Relaxed structures from a DFT study of an N vacancy near the interface of Si3N4 on Si(001)

They can include metastable forms and reference structures, such as a clean host or a free molecule. Learned potentials proposed many of the starting structures, and made any amorphous part.

A periodic cell (H18N71Si163, charge +1), relaxed in r2SCAN:
252
Lattice="11.5491 0 0 0 11.5491 0 0.5542 0.4135 28.1478" pbc="T T T"
N 6.873 3.529 0.038
N 11.411 5.034 0.075
Si 6.569 8.941 0.086
N 6.57 10.623 0.19
H 0.13 5.991 0.276
N 4.048 3.914 0.468
N 4.148 0.192 0.644
Si 9.732 0.447 0.837
Si 9.935 4.56 0.976
Si 9.721 8.454 0.99
Si 2.483 3.454 1.157
Si 5.651 3.786 1.227
Si 2.815 7.718 1.342
Si 2.528 11.506 1.282
Si 5.647 11.398 1.476
Si 5.209 7.817 1.569
Si 9.981 2.371 2.231
Si 2.13 5.655 2.354
Si 9.775 6.38 2.385
Si 5.889 5.793 2.523
Si 9.633 10.19 2.503
Si 6.002 1.913 2.599
Si 2.155 9.619 2.603
Si 2.266 1.806 2.725
Si 5.719 9.652 2.968
Si 8.048 2.156 3.737
Si 0.189 6.047 3.711
Si 0.204 2.149 3.807
Si 7.88 6.038 3.781
Si 0.096 9.87 3.79
Si 3.97 5.76 3.898
Si 7.831 9.835 3.975
Si 4.15 1.924 4.068
Si 3.835 9.72 4.242
Si 0.188 4.106 5.125
Si 7.938 4.071 5.128
Si 0.169 0.218 5.204
Si 7.902 0.264 5.237
Si 0.17 7.913 5.156
Si 4.052 3.918 5.313
Si 3.952 7.685 5.331
Si 7.862 7.872 5.254
Si 4.011 0.115 5.503
Si 9.834 4.054 6.529
Si 9.816 0.173 6.611
Si 2.07 4.025 6.572
Si 6.027 4.024 6.568
Si 2.026 7.835 6.622
Si 5.937 7.828 6.606
Si 9.816 7.847 6.565
Si 2.019 0.197 6.694
Si 6.02 0.18 6.692
Si 9.82 2.145 7.924
Si 9.821 5.941 7.947
Si 2.047 2.147 7.99
Si 5.984 2.141 7.986
Si 2.064 5.923 7.964
Si 5.976 5.924 7.965
Si 5.981 9.748 7.976
Si 2.078 9.76 7.974
Si 9.815 9.76 7.955
Si 4.015 2.149 9.298
Si 7.918 2.145 9.32
Si 7.895 5.943 9.316
Si 11.725 5.925 9.337
Si 4.017 5.951 9.288
Si 7.893 9.732 9.34
Si 11.73 9.738 9.348
Si 4.028 9.769 9.305
Si 11.697 2.145 9.352
Si 4.027 0.178 10.594
Si 7.902 0.176 10.6
Si 11.731 0.166 10.619
Si 4.007 4.066 10.68
Si 7.891 4.062 10.716
Si 11.73 4.058 10.739
Si 4.025 7.842 10.695
Si 7.884 7.814 10.739
Si 11.747 7.811 10.738
Si 5.96 0.215 11.917
Si 2.115 0.197 11.955
Si 5.923 4.083 12.039
Si 9.815 11.662 11.954
Si 2.122 4.078 12.096
Si 9.814 4.073 12.082
Si 2.133 7.828 12.12
Si 5.927 7.826 12.094
Si 9.82 7.778 12.091
Si 9.835 2.055 13.239
Si 2.157 2.099 13.344
Si 5.895 2.122 13.301
Si 9.821 9.747 13.336
Si 2.09 9.85 13.332
Si 5.988 9.864 13.273
Si 2.153 5.93 13.599
Si 5.892 5.913 13.551
Si 9.825 5.923 13.579
Si 7.885 2.02 14.486
Si 11.742 2.02 14.586
Si 7.889 9.715 14.649
Si 4.062 10.018 14.576
Si 11.721 9.776 14.711
Si 4.037 2.185 14.775
Si 7.833 5.862 14.891
Si 11.776 5.927 14.985
Si 4.039 5.926 15.11
Si 7.905 11.707 15.856
Si 7.927 3.758 16.012
Si 4.12 8.218 15.982
Si 11.663 11.724 16.016
Si 4.031 0.284 16.125
Si 11.735 3.789 16.088
Si 7.775 7.863 16.144
Si 11.838 7.978 16.248
Si 4.013 3.8 16.548
H 9.608 9.787 17.158
Si 9.699 0.676 17.268
Si 9.816 3.153 17.272
Si 9.738 8.296 17.314
Si 6.096 11.7 17.302
Si 2.348 8.69 17.395
Si 2.005 11.789 17.406
Si 6.239 3.24 17.541
Si 5.916 8.551 17.455
Si 1.817 3.305 17.725
N 6.126 10.162 18.141
N 6.441 1.556 18.338
N 2.107 10.252 18.276
N 1.635 1.638 18.499
N 2.762 7.463 18.565
N 5.647 7.464 18.785
H 6.875 10.124 18.844
N 9.814 4.006 18.87
N 6.692 4.362 18.863
N 1.333 4.52 18.938
H 11.581 7.201 18.936
H 6.463 6.947 19.094
N 3.997 5.152 19.373
Si 4.176 6.878 19.406
Si 9.923 11.152 19.388
N 11.125 9.882 19.463
Si 8.24 4.119 19.647
Si 1.357 7.351 19.564
Si 9.808 8.713 19.623
Si 11.333 4.25 19.764
Si 1.237 10.138 19.798
Si 0.761 1.367 20.045
Si 5.358 4.332 20.01
Si 6.503 1.72 20.064
N 8.735 10.087 20.125
N 10.653 0.867 20.23
Si 2.471 4.904 20.232
N 5.013 2.675 20.286
H 10.039 1.658 20.383
N 7.796 2.677 20.607
N 1.654 8.741 20.589
N 0.492 2.92 20.664
N 1.753 6.328 20.828
N 1.572 11.532 20.818
H 3.971 10.167 20.903
N 9.288 7.782 21.011
N 8.39 5.082 21.082
H 6.124 8.787 21.05
N 4.175 7.143 21.2
N 10.951 5.069 21.278
N 5.912 0.61 21.362
Si 4.563 1.641 21.47
N 5.76 4.97 21.567
H 6.577 5.573 21.57
Si 2.594 7.699 21.556
Si 8.355 9.251 21.622
Si 9.606 6.171 21.697
N 3.108 4.322 21.756
N 6.62 9.307 21.776
N 3.984 10.437 21.886
Si 8.291 3.619 21.992
Si 11.249 3.487 22.055
Si 4.322 5.646 22.178
N 3.155 1.539 22.334
Si 5.682 10.643 22.325
Si 2.581 11.402 22.254
N 9.766 2.794 22.39
H 11.632 8.729 22.503
Si 2.527 3.114 22.838
H 10.978 11.574 22.829
N 11.325 7.949 23.075
N 2.428 8.065 23.139
N 0.844 3.036 23.225
N 8.963 9.562 23.254
N 9.296 6.426 23.426
N 7.951 3.831 23.7
Si 9.829 8.098 23.848
N 2.056 10.819 23.822
N 10.844 11.556 23.84
N 8.134 1 23.914
Si 9.071 2.437 23.915
N 4.269 5.897 23.882
Si 1.129 7.389 23.955
N 5.954 10.96 24.028
N 1.423 5.741 24.078
H 4.479 7.963 24.209
Si 9.172 11.117 24.216
N 3.214 3.454 24.334
Si 2.663 9.226 24.352
H 0.667 5.229 24.529
Si 8.393 5.348 24.487
Si 6.478 1.021 24.573
Si 2.895 5.142 24.732
N 4.319 8.847 24.682
Si 11.973 2.732 24.847
Si 0.76 11.539 24.801
N 7.051 6.326 24.882
Si 5.523 5.629 25.018
N 10.265 2.531 25.064
Si 4.588 2.709 25.121
Si 5.549 9.814 25.307
N 1.41 8.402 25.351
N 1.294 1.48 25.541
N 10.096 8.402 25.568
N 5.294 4.122 25.793
N 11.954 4.08 25.897
N 8.793 10.848 25.886
N 9.113 4.892 26.01
N 11.888 10.697 26.168
N 6.571 0.992 26.312
Si 10.308 3.736 26.253
N 6.979 8.856 26.281
Si 11.664 9.019 26.286
N 3.933 1.712 26.37
Si 6.763 7.092 26.445
Si 8.814 9.228 26.371
N 2.847 5.276 26.463
N 5.193 6.505 26.558
N 4.731 10.567 26.567
Si 2.301 1.704 26.967
Si 5.025 0.608 27.091
Si 4.471 5.035 27.074
H 4.058 9.99 27.055
Si 8.012 11.926 27.105
Si 1.429 4.564 27.158
H 10.259 3.248 27.627
Si 8.585 5.09 27.687
N 7.786 6.587 27.684
N 9.06 1.324 27.936
Si 12.001 11.058 27.853
N 2.05 3.172 27.951
N 11.61 9.228 28.047
N 2.038 11.869 28.016
H 7.777 2.977 28.141
H 8.377 7.312 28.081
H 2.995 8.32 28.057
N 8.847 8.994 28.076

A periodic cell (H18N71Si163, charge +1), relaxed in r2SCAN:
252
Lattice="11.5491 0 0 0 11.5491 0 0.5542 0.4135 28.1478" pbc="T T T"
N 8.563 0.749 0
N 6.785 3.758 0.007
N 11.34 5.168 0.058
H 11.541 6.156 0.155
H 7.251 6.823 0.318
N 3.946 4.054 0.543
N 4.065 0.036 0.582
Si 9.88 0.44 1.001
Si 9.896 4.649 0.966
Si 9.576 8.57 0.968
Si 2.38 3.535 1.21
Si 5.578 3.936 1.229
Si 2.739 7.783 1.324
Si 2.49 11.499 1.299
Si 5.621 11.546 1.288
Si 5.134 7.96 1.457
Si 10.021 2.458 2.253
Si 2.051 5.733 2.357
Si 9.663 6.461 2.366
Si 5.98 2.017 2.522
Si 5.843 5.935 2.497
Si 2.155 9.653 2.647
Si 9.708 10.206 2.592
Si 2.269 1.836 2.724
Si 5.844 9.781 2.791
Si 8.036 2.201 3.691
Si 0.119 6.133 3.702
Si 0.224 2.204 3.834
Si 7.819 6.107 3.79
Si 3.922 5.864 3.872
Si 0.139 9.883 3.861
Si 4.162 1.987 4.042
Si 7.856 9.884 3.984
Si 3.953 9.811 4.139
Si 7.913 4.11 5.103
Si 0.177 4.173 5.122
Si 0.17 0.267 5.223
Si 7.896 0.323 5.224
Si 0.167 7.944 5.202
Si 4.062 3.994 5.273
Si 3.994 7.789 5.291
Si 7.855 7.926 5.272
Si 4.043 0.168 5.469
Si 2.081 4.088 6.549
Si 9.818 4.094 6.513
Si 9.809 0.214 6.61
Si 6.02 4.067 6.559
Si 2.064 7.895 6.605
Si 5.94 7.872 6.622
Si 9.807 7.887 6.588
Si 2.046 0.233 6.675
Si 6.027 0.223 6.69
Si 9.815 2.185 7.918
Si 9.817 5.969 7.949
Si 2.063 2.192 7.964
Si 5.986 2.181 7.982
Si 2.097 5.975 7.952
Si 5.985 5.957 7.968
Si 2.087 9.806 7.974
Si 5.985 9.792 7.984
Si 9.808 9.803 7.965
Si 4.02 2.178 9.294
Si 7.918 2.173 9.322
Si 11.708 2.174 9.331
Si 0.191 5.956 9.319
Si 4.032 5.974 9.297
Si 7.9 5.963 9.327
Si 0.184 9.771 9.346
Si 4.034 9.797 9.312
Si 7.894 9.761 9.354
Si 4.032 0.206 10.596
Si 7.905 0.204 10.611
Si 11.736 0.198 10.618
Si 4.019 4.084 10.686
Si 7.898 4.08 10.726
Si 11.744 4.081 10.726
Si 7.889 7.834 10.747
Si 11.75 7.834 10.732
Si 4.036 7.864 10.701
Si 5.964 0.231 11.928
Si 2.121 0.212 11.956
Si 5.932 4.088 12.049
Si 9.822 11.68 11.964
Si 2.13 4.084 12.094
Si 9.829 4.078 12.084
Si 2.136 7.835 12.114
Si 5.935 7.834 12.104
Si 9.826 7.787 12.097
Si 2.166 2.105 13.35
Si 5.905 2.129 13.319
Si 9.841 2.064 13.263
Si 9.827 9.755 13.345
Si 2.093 9.855 13.324
Si 5.994 9.871 13.279
Si 2.163 5.932 13.595
Si 5.903 5.914 13.56
Si 9.836 5.922 13.584
Si 7.887 2.018 14.52
Si 11.758 2.009 14.6
Si 4.061 10.003 14.573
Si 7.892 9.719 14.662
Si 11.734 9.766 14.714
Si 4.043 2.182 14.788
Si 7.845 5.845 14.903
Si 11.792 5.913 14.986
Si 4.046 5.914 15.111
Si 7.895 11.699 15.892
Si 4.139 8.199 15.978
Si 11.675 11.705 16.027
Si 4.027 0.262 16.116
Si 7.919 3.749 16.058
Si 11.76 3.776 16.101
Si 7.792 7.852 16.144
Si 0.323 7.96 16.245
Si 4.021 3.793 16.565
H 9.645 9.769 17.134
Si 9.71 0.659 17.28
Si 9.84 3.135 17.276
Si 9.77 8.277 17.293
Si 6.063 11.672 17.326
Si 2.388 8.639 17.417
Si 2.022 11.75 17.417
Si 5.925 8.502 17.469
Si 6.215 3.227 17.593
Si 1.842 3.274 17.745
N 6.101 10.117 18.152
N 6.346 1.549 18.349
N 2.149 10.208 18.282
N 1.655 1.604 18.498
N 2.796 7.38 18.565
H 6.415 6.662 18.836
N 5.67 7.351 18.758
N 9.86 3.963 18.875
N 6.694 4.304 18.932
H 11.608 7.11 18.913
H 6.825 10.092 18.88
N 1.376 4.472 18.968
Si 4.203 6.777 19.427
N 11.162 9.862 19.441
Si 9.954 11.125 19.397
N 4.052 5.039 19.468
Si 8.273 4.026 19.647
Si 1.38 7.26 19.554
Si 9.863 8.676 19.594
Si 11.371 4.2 19.786
Si 1.271 10.101 19.807
Si 0.809 1.326 20.064
Si 6.488 1.618 20.087
N 8.776 10.034 20.104
N 10.691 0.838 20.237
Si 5.421 4.239 20.182
Si 2.507 4.815 20.304
H 10.07 1.626 20.383
N 5.179 2.619 20.637
N 7.884 2.561 20.58
N 1.64 8.669 20.562
N 0.552 2.879 20.696
N 1.782 6.265 20.838
H 3.892 10.146 20.788
N 1.616 11.497 20.827
N 9.346 7.715 20.966
H 6.193 8.468 20.967
N 8.427 5.006 21.062
N 6.016 0.367 21.211
N 4.181 7.103 21.217
N 10.993 5.022 21.299
Si 2.599 7.664 21.547
H 6.558 5.714 21.621
Si 8.369 9.149 21.552
N 5.819 5.023 21.678
Si 9.625 6.104 21.669
N 6.644 9.065 21.661
N 3.968 10.277 21.799
N 3.134 4.279 21.856
Si 8.329 3.547 21.965
Si 5.043 1.641 22.052
Si 11.324 3.448 22.091
Si 5.698 10.442 22.081
Si 4.322 5.622 22.227
Si 2.691 11.4 22.231
N 3.332 1.456 22.427
N 9.825 2.791 22.424
H 11.607 8.615 22.466
H 11.07 11.575 22.807
Si 2.637 2.982 22.912
N 11.293 7.867 23.075
N 2.371 8.011 23.129
N 8.958 9.51 23.201
N 0.908 2.956 23.276
N 9.232 6.386 23.391
N 7.942 3.772 23.684
N 8.167 0.934 23.754
Si 9.789 8.039 23.809
N 2.074 10.801 23.816
N 5.993 10.816 23.782
N 10.885 11.528 23.811
Si 9.072 2.389 23.899
N 4.23 5.885 23.934
Si 6.408 0.972 23.99
Si 1.098 7.317 23.954
N 1.398 5.673 24.101
Si 9.2 11.094 24.083
H 4.406 7.904 24.158
Si 2.602 9.195 24.314
N 3.28 3.391 24.432
Si 8.341 5.307 24.447
H 0.633 5.171 24.545
N 4.251 8.787 24.632
Si 2.876 5.083 24.758
Si 0.789 11.521 24.806
Si 11.945 2.698 24.884
N 7.012 6.302 24.908
N 10.222 2.474 25.097
Si 5.465 5.65 25.077
Si 5.457 9.84 25.088
N 1.347 8.366 25.34
N 5.773 1.492 25.497
Si 4.518 2.735 25.498
N 1.248 1.463 25.631
N 10.029 8.349 25.554
N 8.823 10.837 25.763
N 11.877 4.059 25.939
N 5.22 4.218 25.946
N 9.067 4.902 25.989
N 6.882 8.921 26.137
Si 8.72 9.205 26.242
N 11.873 10.67 26.173
Si 10.226 3.706 26.257
Si 11.599 8.993 26.258
N 4.609 10.654 26.304
Si 6.725 7.158 26.399
N 2.772 5.304 26.497
N 5.155 6.614 26.608
N 3.761 1.874 26.742
H 3.984 10.055 26.831
Si 4.964 0.64 26.951
Si 2.134 1.758 27.133
Si 4.384 5.173 27.148
Si 1.333 4.628 27.184
Si 8.482 11.482 27.334
N 7.952 6.837 27.546
H 10.078 3.211 27.626
Si 8.589 5.231 27.638
N 6.783 11.357 27.79
Si 6.805 9.579 27.934
Si 11.965 11.019 27.866
H 7.554 3.195 27.953
N 11.481 9.207 28.029
N 8.657 9.552 27.985
N 1.847 3.261 28.083
H 2.891 8.42 28.051
N 1.936 11.867 28.101

A periodic cell (H18N71Si163, charge -1), relaxed in r2SCAN:
252
Lattice="11.5491 0 0 0 11.5491 0 0.5542 0.4135 28.1478" pbc="T T T"
N 6.891 3.524 0.043
Si 6.573 8.935 0.041
N 11.435 5.031 0.068
H 0.124 6.003 0.229
N 6.591 10.615 0.191
N 4.057 3.909 0.451
N 4.16 0.185 0.635
Si 9.74 0.448 0.821
Si 9.952 4.56 0.958
Si 9.729 8.459 0.971
Si 2.494 3.449 1.136
Si 5.655 3.783 1.212
Si 2.826 7.713 1.336
Si 2.541 11.503 1.266
Si 5.222 7.82 1.55
Si 5.659 11.387 1.46
Si 9.989 2.37 2.22
Si 2.138 5.65 2.344
Si 9.787 6.379 2.372
Si 5.893 5.793 2.509
Si 9.64 10.19 2.494
Si 6.006 1.907 2.587
Si 2.162 9.618 2.594
Si 2.275 1.805 2.712
Si 5.725 9.646 2.959
Si 8.053 2.155 3.728
Si 0.197 6.044 3.704
Si 0.212 2.145 3.799
Si 7.887 6.035 3.768
Si 0.101 9.866 3.783
Si 3.976 5.759 3.892
Si 7.837 9.831 3.967
Si 4.156 1.922 4.061
Si 3.842 9.717 4.235
Si 0.191 4.103 5.12
Si 7.94 4.069 5.122
Si 0.173 0.215 5.2
Si 7.904 0.26 5.231
Si 0.175 7.909 5.153
Si 7.865 7.867 5.248
Si 4.056 3.917 5.307
Si 3.955 7.683 5.329
Si 4.013 0.112 5.498
Si 9.836 4.052 6.526
Si 9.818 0.171 6.609
Si 2.073 4.022 6.569
Si 6.029 4.022 6.566
Si 2.029 7.832 6.622
Si 5.939 7.825 6.605
Si 9.818 7.843 6.565
Si 2.021 0.194 6.692
Si 6.021 0.177 6.689
Si 9.818 2.143 7.925
Si 2.046 2.144 7.99
Si 5.983 2.138 7.986
Si 2.063 5.92 7.966
Si 5.974 5.921 7.967
Si 9.82 5.938 7.951
Si 5.98 9.745 7.977
Si 2.077 9.758 7.976
Si 9.814 9.757 7.957
Si 4.013 2.147 9.301
Si 7.914 2.142 9.323
Si 4.014 5.947 9.294
Si 7.891 5.939 9.323
Si 11.725 5.922 9.344
Si 7.891 9.73 9.344
Si 4.026 9.767 9.31
Si 11.696 2.143 9.354
Si 11.729 9.736 9.352
Si 4.021 0.177 10.601
Si 7.895 0.175 10.606
Si 11.727 0.166 10.625
Si 4.001 4.062 10.688
Si 7.882 4.057 10.725
Si 11.728 4.053 10.748
Si 4.02 7.839 10.703
Si 7.876 7.812 10.747
Si 11.746 7.81 10.747
Si 5.954 0.216 11.928
Si 2.108 0.198 11.966
Si 9.809 11.662 11.959
Si 2.118 4.073 12.111
Si 5.913 4.076 12.053
Si 9.808 4.064 12.089
Si 2.131 7.829 12.135
Si 5.918 7.824 12.107
Si 9.814 7.775 12.097
Si 9.823 2.049 13.256
Si 5.881 2.116 13.322
Si 9.812 9.746 13.341
Si 2.085 9.855 13.347
Si 5.972 9.865 13.285
Si 2.155 2.095 13.366
Si 2.152 5.928 13.617
Si 5.876 5.908 13.566
Si 9.816 5.915 13.582
Si 7.871 2.012 14.506
Si 11.732 2.012 14.6
Si 4.052 10.047 14.602
Si 7.879 9.718 14.651
Si 11.708 9.778 14.72
Si 4.028 2.181 14.812
Si 7.824 5.845 14.895
Si 11.765 5.921 14.991
Si 4.029 5.921 15.144
Si 7.876 11.699 15.876
Si 7.902 3.748 16.033
Si 4.109 8.236 15.988
Si 11.664 11.719 16.034
Si 11.723 3.785 16.098
Si 7.768 7.855 16.129
Si 4.033 0.296 16.193
Si 11.823 7.975 16.252
Si 4.015 3.778 16.607
H 9.583 9.769 17.144
Si 9.683 0.667 17.267
Si 9.803 3.152 17.283
Si 9.718 8.281 17.321
Si 2.33 8.699 17.406
Si 6.1 11.717 17.379
Si 5.918 8.55 17.454
Si 1.997 11.786 17.453
Si 6.256 3.207 17.609
Si 1.782 3.279 17.75
N 6.125 10.142 18.149
N 2.043 10.236 18.285
N 6.529 1.564 18.369
N 1.518 1.627 18.492
N 2.753 7.466 18.557
N 5.658 7.412 18.737
H 6.38 6.699 18.809
N 9.809 4.011 18.871
N 6.716 4.397 18.864
N 1.327 4.508 18.947
H 11.578 7.17 18.909
H 6.764 10.102 18.951
N 4.003 5.154 19.352
Si 4.177 6.87 19.391
N 11.067 9.869 19.448
Si 9.862 11.139 19.396
Si 1.343 7.334 19.554
Si 9.762 8.705 19.634
Si 8.236 4.125 19.668
Si 11.326 4.241 19.774
Si 1.172 10.126 19.817
Si 5.354 4.296 20.021
Si 0.692 1.337 20.073
N 8.685 10.063 20.126
N 10.568 0.871 20.227
Si 6.483 1.729 20.168
Si 2.487 4.902 20.227
N 5.038 2.688 20.251
H 9.95 1.666 20.351
Si 4.121 1.236 20.558
N 7.813 2.694 20.638
N 1.604 8.72 20.582
N 0.457 2.902 20.66
N 1.756 6.323 20.815
H 3.916 10.101 20.925
N 1.422 11.48 20.87
N 9.281 7.78 21.03
N 8.407 5.095 21.096
N 5.885 0.51 21.188
N 4.172 7.158 21.176
H 6.068 8.675 21.192
N 10.967 5.075 21.283
N 5.78 5.011 21.548
H 6.56 5.658 21.509
Si 2.59 7.705 21.535
Si 8.303 9.238 21.634
N 3.119 4.341 21.744
Si 9.62 6.17 21.702
N 6.587 9.269 21.841
N 3.937 10.364 21.911
Si 8.297 3.636 22.006
Si 11.279 3.49 22.069
N 3.173 1.516 22.163
Si 4.326 5.641 22.151
Si 5.651 10.709 22.225
Si 2.587 11.446 22.228
N 9.784 2.829 22.416
H 11.646 8.704 22.47
Si 2.629 3.016 22.752
H 10.995 11.552 22.828
N 11.337 7.95 23.074
N 2.432 8.062 23.124
N 0.9 3.033 23.208
N 8.965 9.565 23.255
N 9.314 6.428 23.436
N 7.956 3.837 23.72
Si 9.839 8.105 23.834
N 2.059 10.836 23.819
N 10.848 11.557 23.837
N 8.141 1.011 23.921
Si 9.083 2.444 23.92
N 4.279 5.893 23.863
Si 1.144 7.384 23.948
N 5.935 10.997 23.985
N 1.438 5.738 24.064
H 4.489 7.994 24.167
Si 9.173 11.124 24.204
N 3.255 3.419 24.285
Si 2.668 9.247 24.309
Si 6.464 1.038 24.546
H 0.671 5.218 24.478
Si 8.406 5.35 24.485
Si 2.911 5.097 24.678
N 4.313 8.849 24.684
Si 12.005 2.738 24.814
Si 0.772 11.544 24.786
N 7.063 6.328 24.882
Si 5.531 5.628 24.994
N 10.29 2.526 25.062
Si 4.623 2.692 25.079
Si 5.535 9.856 25.243
N 1.422 8.409 25.34
N 1.298 1.484 25.546
N 10.111 8.402 25.562
N 5.315 4.117 25.773
N 11.971 4.082 25.882
N 8.81 10.849 25.884
N 9.132 4.892 26.014
Si 10.333 3.733 26.239
N 11.895 10.704 26.16
N 6.583 0.983 26.304
N 6.998 8.854 26.285
Si 11.678 9.023 26.265
N 3.95 1.724 26.367
N 2.866 5.242 26.427
Si 6.767 7.09 26.435
Si 8.83 9.227 26.356
N 5.2 6.498 26.553
N 4.757 10.566 26.559
Si 2.318 1.707 26.947
Si 4.485 5.018 27.041
H 4.052 9.993 27.002
Si 5.037 0.612 27.072
Si 1.447 4.561 27.132
Si 8.018 11.923 27.087
H 10.292 3.264 27.624
Si 8.596 5.089 27.677
N 7.785 6.581 27.687
Si 12.014 11.06 27.837
N 9.058 1.325 27.936
N 2.053 3.171 27.95
N 11.624 9.231 28.039
N 2.049 11.872 28.01
H 7.794 2.972 28.139
H 8.389 7.308 28.062
H 2.995 8.312 28.054
N 8.859 8.987 28.067
